Relaxed crystal structures

Zr6C5 (C2/m), relaxed in r2SCAN:
{"group": "C2/m", "cell": {"a": 10.525, "b": 4.71, "c": 6.682, "beta": 108.47}, "sites": [["Zr", "2a", 0, 0, 0], ["Zr", "4i", 0.3252, 0, 0.1715], ["Zr", "4i", 0.3299, 0, 0.6549], ["Zr", "2c", 0, 0, 0.5], ["C", "2d", 0, 0.5, 0.5], ["C", "4i", 0.1669, 0, 0.8366], ["C", "4i", 0.1681, 0, 0.332]]}

Zr30Nb6C30F (Cm), no spin, relaxed in r2SCAN:
{"group": "Cm", "cell": {"a": 10.435, "b": 13.997, "c": 13.245, "beta": 108.45}, "sites": [["Zr", "2a", 0, 0, 0], ["Zr", "2a", -0.0063, 0, 0.5101], ["Zr", "4b", -0.0058, 0.3397, 0.0062], ["Zr", "4b", -0.006, 0.3327, 0.5066], ["Zr", "2a", 0.3234, 0, 0.0906], ["Zr", "2a", 0.3186, 0, 0.5947], ["Zr", "4b", 0.3185, 0.3242, 0.092], ["Zr", "4b", 0.3176, 0.3336, 0.5924], ["Zr", "2a", 0.6701, 0, 0.4215], ["Zr", "2a", 0.6521, 0, 0.9111], ["Zr", "4b", 0.6725, 0.3315, 0.4229], ["Zr", "4b", 0.6669, 0.3337, 0.9189], ["Zr", "2a", 0.3283, 0, 0.3355], ["Zr", "2a", 0.3267, 0, 0.8389], ["Zr", "4b", 0.324, 0.3348, 0.3333], ["Zr", "4b", 0.322, 0.3346, 0.834], ["Zr", "2a", 0.6496, 0, 0.1768], ["Zr", "2a", 0.6618, 0, 0.6772], ["Zr", "4b", 0.6634, 0.3359, 0.1801], ["Zr", "4b", 0.6638, 0.334, 0.6793], ["Nb", "2a", 0.0103, 0, 0.2757], ["Nb", "2a", -0.0079, 0, 0.7531], ["Nb", "4b", -0.005, 0.3329, 0.2607], ["Nb", "4b", -0.0092, 0.3297, 0.7534], ["C", "2a", 0.4942, 0, 0.2562], ["C", "2a", 0.4931, 0, 0.7558], ["C", "4b", 0.4925, 0.3358, 0.2553], ["C", "4b", 0.4934, 0.332, 0.7566], ["C", "2a", 0.1554, 0, 0.4207], ["C", "2a", 0.1561, 0, 0.9223], ["C", "4b", 0.1572, 0.333, 0.4205], ["C", "4b", 0.1602, 0.3337, 0.9237], ["F", "2a", 0.8231, 0, 0.0858], ["C", "2a", 0.8296, 0, 0.5921], ["C", "4b", 0.8274, 0.3312, 0.0919], ["C", "4b", 0.8304, 0.3329, 0.5924], ["C", "2a", 0.1565, 0, 0.1761], ["C", "2a", 0.1581, 0, 0.6736], ["C", "4b", 0.1612, 0.3335, 0.1743], ["C", "4b", 0.1586, 0.3328, 0.674], ["C", "2a", 0.8311, 0, 0.3399], ["C", "2a", 0.8265, 0, 0.8386], ["C", "4b", 0.8298, 0.3331, 0.3394], ["C", "4b", 0.8264, 0.3323, 0.8382], ["C", "2a", 0.4958, 0, 0.0069]]}

Zr30Nb6C30N (P2/m), no spin, relaxed in r2SCAN:
{"group": "P2/m", "cell": {"a": 10.411, "b": 4.661, "c": 19.795, "beta": 108.44}, "sites": [["Zr", "1a", 0, 0, 0], ["Zr", "2m", 0.0001, 0, 0.3336], ["Zr", "1e", 0.5, 0.5, 0], ["Zr", "2n", 0.5005, 0.5, 0.3335], ["Zr", "2m", 0.3274, 0, 0.0576], ["Zr", "2m", 0.325, 0, 0.3906], ["Zr", "2m", 0.3243, 0, 0.7239], ["Zr", "2n", 0.8304, 0.5, 0.0552], ["Zr", "2n", 0.8252, 0.5, 0.3907], ["Zr", "2n", 0.8238, 0.5, 0.7248], ["Zr", "2m", 0.3289, 0, 0.2172], ["Zr", "2m", 0.3299, 0, 0.5516], ["Zr", "2m", 0.3293, 0, 0.8856], ["Zr", "2n", 0.8298, 0.5, 0.2174], ["Zr", "2n", 0.8303, 0.5, 0.552], ["Zr", "2n", 0.8367, 0.5, 0.8899], ["Nb", "2m", 0.0003, 0, 0.1677], ["Nb", "1c", 0, 0, 0.5], ["Nb", "2n", 0.4999, 0.5, 0.1673], ["Nb", "1h", 0.5, 0.5, 0.5], ["C", "2n", -0.0001, 0.5, 0.1665], ["C", "1f", 0, 0.5, 0.5], ["C", "2m", 0.5002, 0, 0.1665], ["C", "1g", 0.5, 0, 0.5], ["C", "2m", 0.1627, 0, 0.2758], ["C", "2m", 0.1637, 0, 0.6101], ["C", "2m", 0.1641, 0, 0.9434], ["C", "2n", 0.6631, 0.5, 0.2759], ["C", "2n", 0.6638, 0.5, 0.6103], ["C", "2n", 0.6632, 0.5, 0.9434], ["C", "2m", 0.1665, 0, 0.1116], ["C", "2m", 0.1661, 0, 0.4451], ["C", "2m", 0.1653, 0, 0.7789], ["C", "2n", 0.6666, 0.5, 0.1123], ["C", "2n", 0.6658, 0.5, 0.4453], ["C", "2n", 0.6645, 0.5, 0.7781], ["N", "1b", 0, 0.5, 0]]}

LiZr15Nb3C15 (C2/m), no spin, relaxed in r2SCAN:
{"group": "C2/m", "cell": {"a": 10.467, "b": 14.051, "c": 6.656, "beta": 108.5}, "sites": [["Zr", "2a", 0, 0, 0], ["Zr", "4g", 0, 0.3215, 0], ["Zr", "4i", 0.3205, 0, 0.1747], ["Zr", "8j", 0.3227, 0.3339, 0.1724], ["Zr", "4i", 0.3258, 0, 0.6462], ["Zr", "8j", 0.3297, 0.3329, 0.6538], ["Nb", "2c", 0, 0, 0.5], ["Nb", "4h", 0, 0.3316, 0.5], ["C", "2d", 0, 0.5, 0.5], ["C", "4h", 0, 0.1668, 0.5], ["C", "4i", 0.1614, 0, 0.8289], ["C", "8j", 0.1638, 0.3323, 0.8282], ["C", "4i", 0.1641, 0, 0.3349], ["C", "8j", 0.1659, 0.3326, 0.3377], ["Li", "2b", 0, 0.5, 0]]}
